Relaxed structures: P63/mcm Ta5N6(0001) on R-3 Te4O9(0001)

3 cells of Ta5N6(0001) on 1 of Te4O9(0001), with [1-100] along [11-20]; the film is strained by +3.7% and +3.7% in the plane and −2.8% along its normal. The learned potential PET-MAD placed the film on the substrate, for up to three pairs of terminations. DFT then relaxed up to 6 Å on each side of the interface, with the rest of the substrate held and the rest of the film rigid, and the same atoms of each slab alone.

The interface (54 N, 72 O, 45 Ta and 32 Te atoms), relaxed in r2SCAN+rVV10:
203
Lattice="9.2981 0 0 -4.649 8.0524 0 0 0 48" pbc="T T F"
O 1.53 0.21 7.085
O 8.354 1.224 7.089
O 4.066 6.623 7.087
Te 3.478 0.423 7.362
Te 7.194 2.804 7.365
Te 3.279 4.831 7.363
O -0.548 3.93 7.493
O 1.523 5.611 7.489
O -0.976 6.564 7.492
O 5.541 0.715 7.878
O 2.498 2.897 7.873
O 5.911 4.444 7.878
Te 0.001 0.003 8.208
Te 0.001 5.372 8.699
O 3.242 0.77 9.222
O 7.009 2.426 9.226
O 3.695 4.864 9.222
O 0.484 1.473 9.412
O -3.614 6.903 9.41
O 3.138 7.741 9.416
Te 6.106 0.572 9.694
Te 2.091 2.484 9.692
Te 5.755 5.006 9.695
O 0.901 4.12 9.83
O -1.53 5.22 9.833
O 0.635 6.774 9.834
O 4.01 1.288 11.978
O 6.178 2.829 11.978
O 3.759 3.936 11.978
Te -1.124 3.078 12.145
Te 2.545 5.54 12.145
Te -1.421 7.487 12.145
O 1.516 0.257 12.35
O 8.317 1.185 12.35
O 4.113 6.611 12.35
O 0.93 3.285 12.648
O -2.269 5.605 12.648
O 1.339 7.215 12.648
Te 4.649 2.684 13.095
Te 0 0 13.532
O -1.339 3.522 13.978
O 2.269 5.132 13.978
O -0.93 7.451 13.978
O 5.63 1.499 14.276
O 3.132 2.427 14.276
O 5.185 4.126 14.276
Te 1.421 3.25 14.482
Te -2.545 5.197 14.482
Te 1.124 7.658 14.482
O 0.639 1.396 14.648
O -3.759 6.801 14.648
O 3.12 7.908 14.648
O -0.639 3.972 16.791
O 1.529 5.513 16.791
O -0.89 6.62 16.791
Te 2.545 0.172 16.957
Te 7.877 2.118 16.957
Te 3.525 5.762 16.957
O 4.113 1.242 17.163
O 6.165 2.941 17.163
O 3.668 3.869 17.163
O 7.029 0.236 17.461
O 1.339 1.847 17.461
O 5.579 5.969 17.461
Te 0 5.368 17.907
Te 4.649 2.684 18.344
O -0.93 2.083 18.791
O 3.31 6.206 18.791
O -2.38 7.816 18.791
O 0.981 4.183 19.089
O -1.517 5.111 19.089
O 0.536 6.81 19.089
Te 1.124 2.29 19.294
Te -3.228 5.934 19.294
Te 2.104 7.881 19.294
O 5.539 1.433 19.461
O 3.12 2.539 19.461
O 5.288 4.08 19.461
O 1.586 0.227 21.577
O 8.31 1.269 21.575
O 4.047 6.57 21.573
O -0.636 3.863 21.805
O 1.623 5.584 21.806
O -0.995 6.673 21.814
Te 3.538 0.538 22.022
Te 7.063 2.801 22.022
Te 3.341 4.727 22.021
Te -0.003 0.004 22.629
O 5.632 0.361 22.738
O 2.132 3.003 22.741
O 6.169 4.707 22.739
Te 0 5.37 22.869
O 3.198 0.784 23.842
O 7.026 2.387 23.844
O 3.718 4.904 23.843
Te 5.981 0.497 24.6
Te 2.081 2.629 24.601
Te 5.876 4.943 24.6
O 0.599 1.477 24.771
O -3.676 6.802 24.775
O 3.069 7.841 24.773
O 1.051 4.216 24.898
O -1.531 5.044 24.889
O 0.472 6.863 24.887
Ta -0.004 0.006 26.213
Ta -0.003 5.373 26.261
Ta 4.646 2.691 26.473
N 1.453 0.804 27.37
N 7.872 0.872 27.369
N 4.593 0.973 27.376
N 6.156 3.511 27.377
N 3.181 3.591 27.378
N -0.046 3.706 27.417
N -1.43 6.243 27.42
N 1.458 6.176 27.417
N 4.604 6.395 27.368
Ta 0.018 1.876 28.62
Ta 1.584 4.424 28.648
Ta -1.629 4.471 28.644
Ta -3.051 7.104 28.621
Ta 3.01 7.147 28.62
Ta 0.021 7.231 28.645
Ta 6.264 1.718 28.65
Ta 2.987 1.771 28.651
Ta 4.673 4.585 28.65
N 1.55 0.854 29.958
N 4.602 0.94 29.965
N 7.788 0.924 29.962
N 6.191 3.525 29.964
N -0.039 3.595 29.979
N 3.155 3.608 29.967
N 1.563 6.232 29.979
N -1.522 6.301 29.984
N 4.609 6.295 29.958
Ta 0.007 0.003 31.024
Ta 0.007 5.371 31.042
Ta 4.656 2.688 31.071
Ta -1.534 2.697 31.218
Ta 3.092 5.388 31.219
Ta -1.55 8.051 31.22
N -0.048 1.771 32.386
N 3.152 1.77 32.388
N 6.199 1.86 32.389
N -1.497 4.454 32.388
N 1.55 4.544 32.389
N 4.601 4.455 32.386
N -0.048 7.139 32.386
N 3.152 7.138 32.388
N -3.099 7.228 32.389
Ta 4.704 0.877 33.702
Ta 7.7 0.874 33.699
Ta 1.549 0.965 33.701
Ta 0.055 3.561 33.702
Ta 3.051 3.558 33.699
Ta 6.199 3.649 33.701
Ta -1.598 6.242 33.699
Ta 4.704 6.245 33.702
Ta 1.549 6.333 33.701
N -0.05 1.774 35.013
N 3.153 1.773 35.013
N 6.204 1.859 35.011
N -1.496 4.457 35.013
N 1.555 4.543 35.011
N 4.599 4.458 35.013
N -0.05 7.143 35.013
N 3.153 7.141 35.013
N -3.094 7.227 35.011
Ta 0.002 0.014 36.231
Ta 4.651 2.698 36.231
Ta 0.002 5.382 36.231
Ta 3.097 0.014 36.276
Ta -1.552 2.698 36.276
Ta 3.097 5.382 36.276
N 1.514 0.86 37.468
N 7.811 0.9 37.47
N 4.628 0.964 37.468
N 6.163 3.544 37.468
N -0.021 3.648 37.468
N 3.162 3.584 37.47
N 1.514 6.228 37.468
N -1.487 6.268 37.47
N 4.628 6.333 37.468
Ta 6.28 1.736 38.761
Ta 3.005 1.765 38.762
Ta 0.018 1.903 38.762
Ta -1.644 4.449 38.762
Ta 1.631 4.42 38.761
Ta 4.667 4.587 38.762
Ta -3.018 7.104 38.761
Ta 3.005 7.133 38.762
Ta 0.018 7.271 38.762
N 1.497 0.86 40.074
N 7.819 0.884 40.069
N 4.639 0.977 40.075
N 6.146 3.544 40.074
N 3.17 3.568 40.069
N -0.01 3.661 40.075
N 1.497 6.228 40.074
N -1.479 6.252 40.069
N 4.639 6.345 40.075
Ta 0.001 0.014 40.914
Ta 4.65 2.698 40.914
Ta 0.001 5.382 40.914

The strained slab of P63/mcm Ta5N6(0001) alone (54 N and 45 Ta atoms), relaxed in r2SCAN+rVV10:
99
Lattice="9.2981 0 0 -4.649 8.0524 0 0 0 28" pbc="T T F"
Ta 9.284 0.011 6.78
Ta 4.635 2.696 6.78
Ta -0.014 5.38 6.78
N 1.493 0.861 7.632
N 7.795 0.893 7.634
N 4.611 0.964 7.632
N 6.142 3.545 7.632
N -0.038 3.648 7.632
N 3.146 3.578 7.634
N 1.493 6.229 7.632
N -1.503 6.262 7.634
N 4.611 6.332 7.632
Ta 6.254 1.723 8.933
Ta 2.983 1.768 8.938
Ta 0.011 1.898 8.936
Ta 1.605 4.407 8.933
Ta -1.666 4.453 8.938
Ta 4.66 4.582 8.936
Ta -3.044 7.092 8.933
Ta 2.983 7.137 8.938
Ta 0.011 7.266 8.936
N 1.529 0.836 10.242
N 4.606 0.953 10.244
N 6.178 3.52 10.242
N -0.043 3.637 10.244
N 1.529 6.204 10.242
N 4.606 6.321 10.244
N 7.81 0.922 10.251
N 3.16 3.606 10.251
N -1.489 6.29 10.251
Ta 0.012 0 11.397
Ta 4.661 2.684 11.397
Ta 0.012 5.369 11.397
Ta 3.103 0.021 11.525
Ta -1.546 2.706 11.525
Ta 3.103 5.39 11.525
N -0.053 1.773 12.686
N 3.147 1.772 12.688
N 6.194 1.862 12.689
N -1.502 4.456 12.688
N 1.545 4.546 12.689
N 4.596 4.457 12.686
N -0.053 7.141 12.686
N 3.147 7.14 12.688
N -3.104 7.23 12.689
Ta 4.699 0.88 14.002
Ta 7.696 0.876 13.999
Ta 1.545 0.968 14
Ta 0.05 3.564 14.002
Ta 3.047 3.561 13.999
Ta 6.194 3.652 14
Ta -1.602 6.245 13.999
Ta 4.699 6.248 14.002
Ta 1.545 6.336 14
N -0.055 1.777 15.312
N 3.148 1.775 15.313
N 6.199 1.861 15.311
N -1.501 4.46 15.313
N 1.55 4.546 15.311
N 4.594 4.461 15.312
N -0.055 7.145 15.312
N 3.148 7.144 15.313
N -3.099 7.23 15.311
Ta -0.003 0.016 16.53
Ta 4.647 2.7 16.53
Ta -0.003 5.385 16.53
Ta 3.092 0.016 16.576
Ta -1.557 2.7 16.576
Ta 3.092 5.385 16.576
N 1.509 0.863 17.768
N 7.806 0.902 17.769
N 4.623 0.967 17.768
N 6.158 3.547 17.768
N 3.157 3.586 17.769
N -0.026 3.651 17.768
N 1.509 6.231 17.768
N -1.492 6.27 17.769
N 4.623 6.335 17.768
Ta 6.276 1.738 19.061
Ta 3 1.768 19.062
Ta 0.014 1.906 19.062
Ta 1.627 4.423 19.061
Ta -1.649 4.452 19.062
Ta 4.663 4.59 19.062
Ta -3.022 7.107 19.061
Ta 3 7.136 19.062
Ta 0.014 7.274 19.062
N 1.493 0.862 20.373
N 7.814 0.886 20.369
N 4.635 0.979 20.374
N 6.142 3.546 20.373
N 3.165 3.571 20.369
N -0.014 3.664 20.374
N 1.493 6.23 20.373
N -1.484 6.255 20.369
N 4.635 6.348 20.374
Ta -0.003 0.017 21.214
Ta 4.646 2.701 21.214
Ta -0.003 5.385 21.214
